Relaxed structures: Fd-3m MgAl2O4(100) on I4/mmm Ba2SnO4(001)

1 cell of MgAl2O4(100) on 2 of Ba2SnO4(001), with [01-1] along [1-10]; the film is strained by +2.8% and +2.8% in the plane and −3.1% along its normal. The learned potential PET-MAD placed the film on the substrate, for up to three pairs of terminations. DFT then relaxed up to 6 Å on each side of the interface, with the rest of the substrate held and the rest of the film rigid, and the same atoms of each slab alone.

The interface (18 Al, 12 Ba, 9 Mg, 60 O and 6 Sn atoms), relaxed in r2SCAN+rVV10:
105
Lattice="4.1438 4.1438 0 -4.1438 4.1438 0 0 0 50.4" pbc="T T F"
O -0.004 0.003 6.58
O -0.004 4.147 6.58
Ba -2.071 2.072 6.678
Ba 2.072 2.072 6.678
O -0.002 2.074 8.623
O -2.075 4.144 8.622
Sn -0.004 4.145 8.62
O 2.069 4.144 8.622
Sn 4.14 4.145 8.62
O -0.002 6.217 8.623
Ba 2.067 2.071 10.564
Ba 2.067 6.215 10.564
O -0.001 0.005 10.688
O -0.001 4.149 10.688
O -2.072 2.072 13.185
O 2.072 2.072 13.185
Ba 0 0 13.309
Ba 0 4.144 13.309
Sn -2.072 2.072 15.256
O 0 2.072 15.256
Sn 2.072 2.072 15.256
O -2.072 4.144 15.256
O 2.072 4.144 15.256
O 0 6.216 15.256
Ba 0 0 17.202
Ba 0 4.144 17.202
O -2.072 2.072 17.327
O 2.072 2.072 17.327
O -4.079 4.131 19.798
O -0.062 4.174 19.864
Ba -2.075 6.198 19.945
Ba -2.08 2.088 19.952
O 2.093 4.123 21.775
O -0.035 2.05 21.87
Sn 4.129 4.141 21.859
Sn 0.007 4.155 21.921
O -0.01 6.249 21.939
O -2.105 4.123 21.972
Ba 1.993 2.042 23.816
Ba -2.016 2.032 23.871
O 0.165 4.16 23.915
O 3.964 4.269 24.081
O -2.25 3.825 25.705
Al 0.192 7.886 25.767
O -1.144 6.802 26.063
Mg -0.999 4.806 26.727
O 2.406 5.493 27.623
Al 2.291 3.569 27.733
O 0.095 8.09 27.696
O 0.271 3.525 27.766
Al 0.067 1.617 28.016
O -2.163 5.809 28.009
Mg 1.285 6.783 28.647
O 2.095 3.557 29.665
O 0.227 1.816 29.806
Al 0.171 3.745 29.754
O -1.774 3.825 29.84
O 0.051 5.661 29.803
Al -1.92 5.764 29.799
Mg 3.232 4.712 30.766
Al -1.902 3.713 31.724
O 0.04 3.847 31.655
O -1.772 5.651 31.655
Al 0.17 5.785 31.724
O 2.113 5.92 31.793
O 0.3 7.723 31.793
Mg 1.206 2.676 32.699
O -2.036 3.584 33.608
O 0.303 5.915 33.608
O 0.036 1.511 33.745
O 2.375 3.843 33.745
Al 2.241 5.785 33.677
Al 0.169 7.856 33.677
Mg -0.867 4.748 34.654
Al 0.17 1.641 35.629
Al 2.242 3.713 35.629
O 2.371 5.651 35.559
O 0.04 7.991 35.56
O 0.3 3.579 35.698
O -2.031 5.92 35.698
Mg 1.206 6.82 36.604
O 0.303 1.771 37.513
O 2.108 3.584 37.512
Al 0.169 3.712 37.581
O -1.769 3.843 37.65
Al -1.902 5.785 37.581
O 0.036 5.655 37.65
Mg 3.234 4.789 38.547
O 0.038 3.84 39.481
O -1.779 5.647 39.453
Al 0.16 5.803 39.516
O 0.35 7.798 39.511
Al -1.868 3.715 39.555
O 2.089 5.943 39.651
Mg 1.104 2.554 40.519
O 0.217 6.052 41.333
Al 0.157 7.954 41.306
O 2.41 3.716 41.495
O -0.133 1.453 41.636
O -2.067 3.636 41.568
Al 2.117 5.788 41.614
Mg -0.715 5.027 42.738
Al 2.002 3.494 43.224
O 1.282 5.027 43.329
O -1.716 6.174 43.846

The strained slab of Fd-3m MgAl2O4(100) alone (18 Al, 9 Mg and 36 O atoms), relaxed in r2SCAN+rVV10:
63
Lattice="4.1438 4.1438 0 -4.1438 4.1438 0 0 0 32" pbc="T T F"
O -2.331 3.929 6.796
O -1.193 6.951 7.327
Al 0.349 7.65 7.413
Mg -1.166 4.922 7.887
Al 2.221 3.6 9.036
O 2.424 5.491 9.014
O 0.235 3.558 9.092
O 0.155 8.034 9.153
Al 0.064 1.637 9.345
O -2.176 5.839 9.317
Mg 1.319 6.731 10.121
O 2.073 3.567 11
O 0.223 1.825 11.139
Al 0.156 3.756 11.095
Al -1.929 5.783 11.134
O -1.776 3.845 11.199
O 0.033 5.665 11.17
Mg 3.227 4.714 12.105
O 0.031 3.857 13.005
O -1.782 5.661 13.005
Al -1.911 3.723 13.074
Al 0.16 5.794 13.074
O 2.104 5.929 13.143
O 0.29 7.732 13.143
Mg 1.196 2.686 14.049
O -2.046 3.594 14.957
Al 2.232 5.795 15.026
O 0.294 5.924 14.958
Al 0.16 7.866 15.027
O 0.026 1.521 15.095
O 2.366 3.853 15.095
Mg -0.876 4.758 16.004
O 2.362 5.661 16.909
O 0.031 8.001 16.91
Al 0.16 1.651 16.979
O 0.29 3.589 17.048
Al 2.232 3.723 16.979
O -2.04 5.929 17.048
Mg 1.196 6.83 17.954
O 0.294 1.781 18.863
O 2.098 3.594 18.862
Al 0.16 3.722 18.931
Al -1.912 5.795 18.931
O -1.778 3.853 19
O 0.027 5.665 19
Mg 3.224 4.798 19.897
O 0.029 3.85 20.831
O -1.789 5.657 20.803
Al -1.878 3.725 20.905
Al 0.151 5.813 20.866
O 0.341 7.808 20.861
O 2.08 5.953 21
Mg 1.095 2.563 21.869
O 0.208 6.062 22.683
Al 0.147 7.964 22.656
O 2.401 3.726 22.845
O -2.076 3.646 22.918
O -0.143 1.463 22.986
Al 2.108 5.798 22.964
Mg -0.724 5.037 24.088
Al 1.992 3.504 24.574
O 1.273 5.037 24.679
O -1.725 6.184 25.196
